Relaxed structures from a DFT study of N on Si's site at the Frank partial of interstitial type in Si (Fd-3m)

They can include metastable forms and reference structures, such as a clean host or a free molecule. Learned potentials proposed many of the starting structures, and made any amorphous part.

The defect in the dipole's cell (NSi623, charge +1), relaxed in r2SCAN:
624
Lattice="20.0514 -20.3168 -0.0005 20.2121 20.3168 -0.0013 0 0 15.3992" pbc="T T T"
Si 25.359 -12.397 0.021
Si 18.651 -9.756 0.025
Si 14.12 -9.169 0.017
Si 20.9 -9.01 0.041
Si 14.136 -6.775 0.05
Si 30.085 4.008 0.05
Si 30.051 6.454 0.021
Si 25.573 6.78 0.039
Si 18.796 9.025 0.036
Si 25.585 9.174 0.004
Si 21.046 9.771 0.016
Si 14.325 12.416 0.023
Si 16.602 12.977 -0.002
Si 25.371 -10.054 0.054
Si 27.656 -9.528 0.094
Si 27.647 -7.148 0.103
Si 20.925 -6.658 0.075
Si 29.909 -6.566 0.108
Si 23.205 -5.974 0.088
Si 16.371 -5.899 0.069
Si 29.924 -4.169 0.14
Si 23.25 -3.597 0.122
Si 16.386 -3.518 0.115
Si 25.544 -2.903 0.135
Si 11.799 -2.814 0.123
Si 18.666 -2.737 0.119
Si 21.05 2.751 0.115
Si 27.946 2.814 0.088
Si 23.331 3.528 0.104
Si 16.456 3.606 0.132
Si 23.337 5.91 0.059
Si 16.496 5.983 0.093
Si 9.778 6.559 0.127
Si 18.776 6.672 0.072
Si 12.042 7.142 0.112
Si 12.036 9.525 0.092
Si 14.317 10.067 0.056
Si 25.597 -0.484 0.206
Si 18.724 -0.365 0.179
Si 21.007 0.378 0.171
Si 14.169 2.895 0.162
Si 9.759 4.162 0.176
Si 27.908 0.321 0.299
Si 14.178 0.473 0.275
Si 11.915 -0.297 0.428
Si 8.292 -1.342 1.478
Si 6.004 -1.139 1.607
Si 33.643 -1.004 1.705
Si 5.945 1.123 1.665
Si 22.073 18.349 1.742
Si 19.733 -19.143 1.761
Si 6.383 -4.773 1.846
Si 8.5 -3.637 1.845
Si 35.763 -1.881 1.766
Si 33.5 1.268 1.762
Si 3.834 1.954 1.752
Si 37.799 1.991 1.755
Si 22.122 16.007 1.841
Si 19.926 19.163 1.764
Si 24.119 -16.064 1.879
Si 17.567 -15.985 1.859
Si 19.763 -15.198 1.87
Si 26.443 -13.255 1.945
Si 13.09 -13.218 1.901
Si 19.761 -12.865 1.908
Si 15.271 -12.234 1.91
Si 21.997 -12.138 1.925
Si 15.277 -9.875 1.938
Si 10.812 -9.577 1.902
Si 10.857 -7.197 1.895
Si 33.304 -4.701 1.911
Si 35.591 -4.197 1.878
Si 6.364 4.736 1.903
Si 33.334 4.77 1.89
Si 28.858 7.191 1.896
Si 22.196 9.03 1.943
Si 28.897 9.576 1.895
Si 24.425 9.885 1.924
Si 17.698 12.163 1.92
Si 24.43 12.243 1.889
Si 19.933 12.886 1.898
Si 26.614 13.217 1.871
Si 13.238 13.281 1.948
Si 19.927 15.218 1.858
Si 28.74 -10.443 2.023
Si 22.02 -9.8 1.961
Si 24.298 -9.171 1.98
Si 17.505 -9.016 1.954
Si 30.993 -7.491 2.023
Si 24.326 -6.802 2.009
Si 17.522 -6.654 1.99
Si 26.612 -6.176 2.029
Si 12.979 -6.032 1.976
Si 19.785 -5.879 2.003
Si 12.968 -3.595 2.037
Si 19.82 -3.515 2.039
Si 22.112 -2.787 2.048
Si 15.23 -2.735 2.047
Si 24.502 2.746 2.027
Si 31.35 3.387 1.966
Si 19.892 3.531 2.036
Si 26.768 3.593 2.014
Si 19.92 5.895 1.999
Si 26.737 6.034 1.961
Si 13.108 6.207 2.04
Si 22.184 6.668 1.98
Si 15.388 6.831 2.014
Si 8.696 7.494 2.038
Si 15.406 9.196 1.98
Si 17.681 9.825 1.958
Si 10.954 10.445 2.019
Si 26.674 -3.755 2.053
Si 28.963 -3.07 2.085
Si 22.174 -0.411 2.087
Si 24.464 0.347 2.12
Si 17.581 0.423 2.111
N 31.811 1.669 2.099
Si 17.603 2.8 2.058
Si 10.793 3.154 2.135
Si 13.072 3.799 2.078
Si 15.311 -0.34 2.171
Si 29.015 -0.562 2.29
Si 10.873 0.716 2.428
Si 31.024 0.469 3.169
Si 8.819 -0.071 3.341
Si 5.024 -1.93 3.554
Si 32.449 -1.46 3.622
Si 7.143 1.592 3.587
Si 34.725 1.961 3.602
Si 20.744 -18.34 3.697
Si 2.868 -1.16 3.659
Si 36.828 -1.13 3.682
Si 2.832 1.153 3.676
Si 36.857 1.178 3.693
Si 18.911 18.353 3.688
Si 20.835 -15.998 3.79
Si 23.052 -15.263 3.807
Si 16.497 -15.209 3.799
Si 16.448 -12.891 3.83
Si 23.083 -12.948 3.847
Si 18.658 -12.089 3.839
Si 11.958 -10.231 3.829
Si 9.707 -6.543 3.809
Si 5.177 -4.22 3.761
Si 9.725 -4.152 3.793
Si 32.221 -3.787 3.814
Si 7.445 3.877 3.824
Si 30.027 4.12 3.799
Si 34.552 4.249 3.801
Si 30.014 6.524 3.796
Si 32.129 7.721 3.815
Si 25.585 9.173 3.85
Si 27.747 10.238 3.819
Si 21.047 12.113 3.826
Si 27.787 12.605 3.799
Si 23.261 12.918 3.81
Si 16.605 12.977 3.837
Si 23.22 15.24 3.771
Si 16.627 15.296 3.794
Si 18.851 16.013 3.78
Si 25.362 -12.391 3.87
Si 25.377 -10.047 3.903
Si 18.658 -9.749 3.874
Si 27.661 -9.516 3.942
Si 14.12 -9.163 3.863
Si 20.907 -9.003 3.889
Si 14.136 -6.77 3.898
Si 20.931 -6.652 3.922
Si 23.211 -5.964 3.936
Si 16.371 -5.896 3.918
Si 23.334 3.527 3.946
Si 23.338 5.909 3.905
Si 16.496 5.983 3.942
Si 18.776 6.672 3.92
Si 25.574 6.779 3.882
Si 18.797 9.025 3.884
Si 12.037 9.526 3.941
Si 21.046 9.771 3.865
Si 14.318 10.064 3.902
Si 14.329 12.411 3.865
Si 27.657 -7.131 3.951
Si 29.917 -6.542 3.954
Si 29.928 -4.138 3.986
Si 23.261 -3.589 3.966
Si 16.386 -3.516 3.964
Si 25.554 -2.883 3.984
Si 11.799 -2.814 3.972
Si 18.667 -2.736 3.967
Si 18.732 -0.364 4.021
Si 21.018 0.379 4.007
Si 21.052 2.751 3.96
Si 27.931 2.834 3.963
Si 14.168 2.894 4.011
Si 16.456 3.606 3.98
Si 9.758 4.161 4.026
Si 9.778 6.558 3.977
Si 12.042 7.142 3.962
Si 25.599 -0.467 4.071
Si 14.176 0.473 4.123
Si 27.874 0.328 4.18
Si 11.913 -0.297 4.276
Si 8.288 -1.342 5.33
Si 31.424 1.427 5.342
Si 5.998 -1.141 5.461
Si 33.73 -1.074 5.524
Si 5.94 1.121 5.518
Si 33.709 1.188 5.491
Si 19.754 -19.146 5.631
Si 35.831 -1.93 5.607
Si 3.829 1.953 5.606
Si 37.829 1.992 5.634
Si 22.072 18.347 5.593
Si 19.924 19.159 5.614
Si 24.119 -16.064 5.729
Si 17.579 -15.985 5.717
Si 19.77 -15.198 5.725
Si 13.095 -13.186 5.738
Si 10.856 -7.195 5.744
Si 6.383 -4.773 5.695
Si 33.32 -4.695 5.729
Si 35.617 -4.23 5.724
Si 8.5 -3.637 5.695
Si 31.214 3.701 5.748
Si 33.332 4.812 5.721
Si 28.858 7.191 5.732
Si 28.896 9.577 5.739
Si 24.429 12.242 5.738
Si 19.935 12.885 5.749
Si 26.614 13.217 5.72
Si 19.928 15.216 5.71
Si 22.124 16.005 5.692
Si 26.444 -13.254 5.794
Si 19.763 -12.867 5.761
Si 15.277 -12.216 5.755
Si 21.997 -12.141 5.776
Si 15.28 -9.862 5.786
Si 22.016 -9.806 5.811
Si 10.81 -9.574 5.75
Si 24.29 -9.181 5.83
Si 17.509 -9.01 5.802
Si 17.524 -6.65 5.838
Si 12.978 -6.031 5.825
Si 6.363 4.737 5.752
Si 19.92 5.895 5.847
Si 26.729 6.046 5.814
Si 22.184 6.668 5.827
Si 22.196 9.03 5.792
Si 15.408 9.195 5.828
Si 17.682 9.826 5.805
Si 24.426 9.884 5.772
Si 17.698 12.165 5.765
Si 13.243 13.286 5.78
Si 28.741 -10.439 5.87
Si 30.998 -7.483 5.865
Si 24.311 -6.817 5.859
Si 26.591 -6.2 5.879
Si 19.788 -5.877 5.85
Si 26.629 -3.793 5.906
Si 12.968 -3.594 5.886
Si 19.822 -3.513 5.886
Si 28.903 -3.144 5.949
Si 22.114 -2.784 5.893
Si 15.23 -2.735 5.895
Si 22.159 -0.408 5.937
Si 24.486 2.749 5.879
Si 17.603 2.8 5.905
Si 19.892 3.53 5.882
Si 26.742 3.614 5.868
Si 13.073 3.798 5.927
Si 13.11 6.206 5.889
Si 15.389 6.83 5.864
Si 8.696 7.496 5.886
Si 10.955 10.45 5.866
Si 15.311 -0.34 6.016
Si 17.581 0.424 5.954
Si 24.437 0.352 5.967
Si 10.793 3.153 5.985
Si 28.849 -0.701 6.205
Si 10.873 0.714 6.278
Si 30.876 0.09 7.148
Si 8.818 -0.072 7.192
Si 5.02 -1.935 7.409
Si 32.535 -1.573 7.439
Si 7.14 1.591 7.439
Si 34.657 1.962 7.45
Si 2.861 -1.165 7.515
Si 36.831 -1.135 7.536
Si 2.838 1.149 7.537
Si 36.805 1.178 7.538
Si 18.915 18.356 7.547
Si 20.753 -18.345 7.566
Si 20.838 -16.002 7.644
Si 16.48 -15.216 7.643
Si 5.18 -4.226 7.614
Si 9.725 -4.151 7.643
Si 34.524 4.251 7.639
Si 27.786 12.606 7.648
Si 23.222 15.238 7.622
Si 18.852 16.014 7.631
Si 23.053 -15.265 7.659
Si 23.081 -12.951 7.698
Si 16.439 -12.896 7.676
Si 25.36 -12.395 7.72
Si 18.651 -12.093 7.688
Si 11.957 -10.224 7.679
Si 18.653 -9.753 7.724
Si 14.119 -9.158 7.713
Si 20.901 -9.008 7.739
Si 14.135 -6.768 7.747
Si 9.707 -6.542 7.659
Si 32.244 -3.861 7.662
Si 7.444 3.876 7.674
Si 29.964 4.193 7.669
Si 29.99 6.574 7.67
Si 25.568 6.787 7.735
Si 32.127 7.731 7.662
Si 18.798 9.025 7.733
Si 25.582 9.179 7.702
Si 21.048 9.77 7.716
Si 14.318 10.066 7.748
Si 27.746 10.239 7.667
Si 21.048 12.111 7.678
Si 14.328 12.414 7.707
Si 23.262 12.916 7.662
Si 16.608 12.965 7.69
Si 16.634 15.279 7.65
Si 25.374 -10.052 7.752
Si 27.658 -9.524 7.791
Si 27.653 -7.142 7.799
Si 20.924 -6.657 7.772
Si 29.916 -6.56 7.806
Si 23.202 -5.971 7.786
Si 16.371 -5.896 7.766
Si 29.934 -4.163 7.836
Si 23.245 -3.596 7.818
Si 16.385 -3.516 7.812
Si 25.53 -2.889 7.836
Si 11.799 -2.814 7.822
Si 18.664 -2.736 7.814
Si 21.044 2.752 7.811
Si 27.903 2.836 7.805
Si 23.322 3.532 7.797
Si 16.458 3.605 7.83
Si 23.334 5.912 7.756
Si 16.498 5.983 7.791
Si 9.777 6.557 7.825
Si 18.778 6.672 7.77
Si 12.042 7.141 7.809
Si 12.037 9.523 7.786
Si 25.532 -0.467 7.931
Si 18.72 -0.364 7.869
Si 20.997 0.379 7.853
Si 14.17 2.894 7.86
Si 9.758 4.16 7.875
Si 14.181 0.473 7.972
Si 11.917 -0.297 8.125
Si 27.791 0.315 8.056
Si 31.369 1.37 9.143
Si 8.289 -1.345 9.18
Si 6 -1.141 9.31
Si 33.654 1.157 9.336
Si 33.723 -1.104 9.377
Si 5.941 1.121 9.374
Si 19.724 -19.148 9.484
Si 8.501 -3.641 9.547
Si 35.83 -1.941 9.461
Si 3.828 1.95 9.466
Si 37.788 1.985 9.483
Si 22.124 16.005 9.543
Si 22.063 18.347 9.452
Si 19.91 19.158 9.479
Si 24.119 -16.067 9.581
Si 17.565 -15.99 9.561
Si 19.761 -15.203 9.572
Si 26.442 -13.258 9.644
Si 13.085 -13.194 9.584
Si 19.756 -12.872 9.609
Si 15.268 -12.224 9.602
Si 21.99 -12.147 9.625
Si 15.274 -9.868 9.635
Si 10.81 -9.57 9.602
Si 10.856 -7.192 9.595
Si 6.385 -4.781 9.55
Si 33.32 -4.728 9.59
Si 35.615 -4.242 9.574
Si 31.196 3.661 9.557
Si 6.363 4.733 9.602
Si 33.311 4.798 9.564
Si 28.838 7.221 9.601
Si 22.198 9.031 9.645
Si 28.888 9.596 9.601
Si 24.428 9.885 9.628
Si 17.699 12.159 9.619
Si 24.431 12.242 9.592
Si 19.934 12.885 9.6
Si 26.62 13.206 9.578
Si 13.245 13.261 9.637
Si 19.929 15.216 9.56
Si 28.739 -10.449 9.718
Si 22.009 -9.812 9.661
Si 24.285 -9.188 9.679
Si 17.503 -9.015 9.651
Si 30.997 -7.506 9.713
Si 24.303 -6.825 9.707
Si 17.518 -6.654 9.688
Si 26.584 -6.213 9.726
Si 12.979 -6.029 9.676
Si 19.779 -5.883 9.7
Si 26.616 -3.806 9.749
Si 12.969 -3.593 9.737
Si 19.81 -3.519 9.736
Si 22.096 -2.791 9.743
Si 15.232 -2.734 9.746
Si 24.47 2.748 9.731
Si 19.892 3.532 9.736
Si 26.729 3.611 9.717
Si 19.921 5.897 9.7
Si 26.722 6.05 9.666
Si 13.109 6.207 9.738
Si 22.186 6.668 9.682
Si 15.389 6.831 9.713
Si 8.694 7.489 9.735
Si 15.407 9.197 9.676
Si 17.683 9.823 9.657
Si 10.954 10.434 9.714
Si 28.896 -3.169 9.789
Si 22.117 -0.414 9.788
Si 17.583 0.424 9.809
Si 24.375 0.35 9.816
Si 17.603 2.801 9.758
Si 10.794 3.153 9.834
Si 13.074 3.799 9.777
Si 15.313 -0.339 9.87
Si 28.825 -0.727 10.037
Si 10.877 0.714 10.127
Si 8.824 -0.074 11.039
Si 30.845 0.077 11.004
Si 5.021 -1.932 11.257
Si 32.507 -1.584 11.287
Si 7.152 1.591 11.286
Si 34.597 1.947 11.302
Si 20.721 -18.347 11.421
Si 2.863 -1.162 11.365
Si 36.792 -1.137 11.403
Si 2.814 1.151 11.39
Si 36.758 1.177 11.394
Si 18.888 18.358 11.411
Si 20.829 -16.005 11.492
Si 23.047 -15.269 11.507
Si 16.47 -15.223 11.487
Si 23.075 -12.956 11.547
Si 16.43 -12.902 11.524
Si 18.644 -12.1 11.537
Si 11.957 -10.225 11.528
Si 9.709 -6.547 11.514
Si 5.176 -4.222 11.463
Si 9.727 -4.155 11.495
Si 32.23 -3.874 11.513
Si 7.446 3.877 11.524
Si 29.965 4.174 11.497
Si 34.511 4.241 11.477
Si 29.995 6.562 11.511
Si 32.126 7.73 11.509
Si 27.756 10.223 11.544
Si 21.046 12.113 11.53
Si 27.792 12.594 11.513
Si 23.26 12.918 11.513
Si 16.607 12.964 11.543
Si 23.218 15.24 11.475
Si 16.636 15.278 11.501
Si 18.85 16.014 11.482
Si 25.355 -12.402 11.569
Si 25.367 -10.06 11.601
Si 18.647 -9.759 11.573
Si 27.652 -9.536 11.639
Si 14.118 -9.16 11.563
Si 20.895 -9.015 11.588
Si 27.644 -7.159 11.646
Si 14.135 -6.769 11.598
Si 20.916 -6.664 11.621
Si 29.91 -6.587 11.648
Si 23.193 -5.983 11.634
Si 16.371 -5.896 11.618
Si 27.895 2.828 11.649
Si 23.338 5.911 11.612
Si 16.496 5.985 11.642
Si 18.776 6.673 11.622
Si 25.574 6.784 11.595
Si 18.796 9.026 11.587
Si 25.586 9.175 11.558
Si 12.037 9.522 11.64
Si 21.046 9.772 11.567
Si 14.319 10.059 11.602
Si 14.33 12.403 11.564
Si 29.921 -4.2 11.671
Si 23.231 -3.607 11.664
Si 16.385 -3.516 11.665
Si 25.514 -2.911 11.68
Si 11.8 -2.815 11.673
Si 18.664 -2.737 11.668
Si 18.721 -0.365 11.73
Si 21.001 0.379 11.72
Si 21.046 2.752 11.666
Si 14.17 2.895 11.711
Si 23.326 3.53 11.656
Si 16.456 3.607 11.681
Si 9.759 4.16 11.725
Si 9.778 6.557 11.676
Si 12.042 7.14 11.661
Si 25.48 -0.484 11.753
Si 27.718 0.296 11.848
Si 14.18 0.473 11.824
Si 11.917 -0.297 11.977
Si 8.294 -1.343 13.027
Si 31.308 1.403 12.988
Si 6.006 -1.14 13.156
Si 33.648 -1.089 13.247
Si 5.948 1.121 13.214
Si 33.593 1.173 13.212
Si 19.683 -19.144 13.343
Si 35.775 -1.933 13.334
Si 3.838 1.953 13.302
Si 22.063 18.351 13.299
Si 19.91 19.162 13.326
Si 24.118 -16.065 13.429
Si 17.556 -15.994 13.408
Si 19.753 -15.209 13.42
Si 13.084 -13.191 13.432
Si 10.858 -7.203 13.449
Si 6.383 -4.772 13.397
Si 33.324 -4.729 13.434
Si 35.613 -4.239 13.422
Si 8.501 -3.638 13.396
Si 37.731 1.98 13.351
Si 31.193 3.688 13.405
Si 33.319 4.804 13.409
Si 24.429 12.243 13.441
Si 26.613 13.218 13.424
Si 19.922 15.22 13.414
Si 22.118 16.009 13.394
Si 26.442 -13.256 13.494
Si 19.748 -12.878 13.459
Si 15.269 -12.224 13.453
Si 21.982 -12.156 13.475
Si 15.276 -9.868 13.485
Si 21.999 -9.823 13.511
Si 10.814 -9.586 13.46
Si 24.272 -9.207 13.529
Si 17.505 -9.015 13.502
Si 17.521 -6.654 13.539
Si 12.979 -6.035 13.528
Si 6.363 4.735 13.452
Si 19.919 5.895 13.55
Si 26.738 6.038 13.521
Si 22.183 6.668 13.532
Si 28.887 7.146 13.492
Si 22.196 9.031 13.495
Si 15.406 9.198 13.532
Si 28.909 9.545 13.472
Si 17.681 9.827 13.51
Si 24.425 9.885 13.477
Si 17.696 12.166 13.475
Si 19.932 12.888 13.452
Si 13.241 13.26 13.488
Si 28.738 -10.446 13.571
Si 30.993 -7.499 13.57
Si 24.282 -6.85 13.557
Si 26.556 -6.256 13.575
Si 19.784 -5.881 13.552
Si 26.566 -3.87 13.596
Si 12.968 -3.597 13.588
Si 19.817 -3.517 13.589
Si 28.83 -3.277 13.617
Si 22.108 -2.791 13.599
Si 15.23 -2.736 13.597
Si 24.488 2.747 13.585
Si 17.602 2.801 13.609
Si 19.891 3.531 13.588
Si 26.749 3.607 13.574
Si 13.073 3.799 13.627
Si 13.109 6.207 13.59
Si 15.388 6.832 13.565
Si 8.695 7.492 13.586
Si 10.953 10.439 13.568
Si 28.685 -0.874 13.721
Si 22.146 -0.415 13.652
Si 15.31 -0.34 13.722
Si 24.422 0.349 13.686
Si 17.58 0.424 13.663
Si 10.794 3.154 13.685
Si 10.876 0.716 13.977
Si 30.696 -0.191 14.515
Si 8.822 -0.072 14.889
Si 5.026 -1.931 15.103
Si 7.148 1.593 15.135
Si 20.749 -18.342 15.244
Si 32.456 -1.59 15.195
Si 2.87 -1.161 15.208
Si 36.795 -1.123 15.244
Si 2.836 1.152 15.224
Si 34.496 1.966 15.2
Si 20.832 -16.001 15.339
Si 16.475 -15.219 15.337
Si 5.177 -4.22 15.311
Si 9.726 -4.152 15.343
Si 36.683 1.187 15.272
Si 34.513 4.261 15.333
Si 23.219 15.241 15.321
Si 18.841 16.021 15.334
Si 18.889 18.366 15.253
Si 23.049 -15.265 15.356
Si 23.079 -12.952 15.396
Si 16.432 -12.899 15.376
Si 18.646 -12.096 15.388
Si 11.961 -10.245 15.385
Si 9.707 -6.543 15.36
Si 32.236 -3.889 15.36
Si 7.446 3.878 15.373
Si 32.137 7.702 15.376
Si 27.747 10.237 15.375
Si 21.047 12.112 15.377
Si 27.787 12.605 15.351
Si 23.26 12.919 15.361
Si 16.621 15.296 15.363
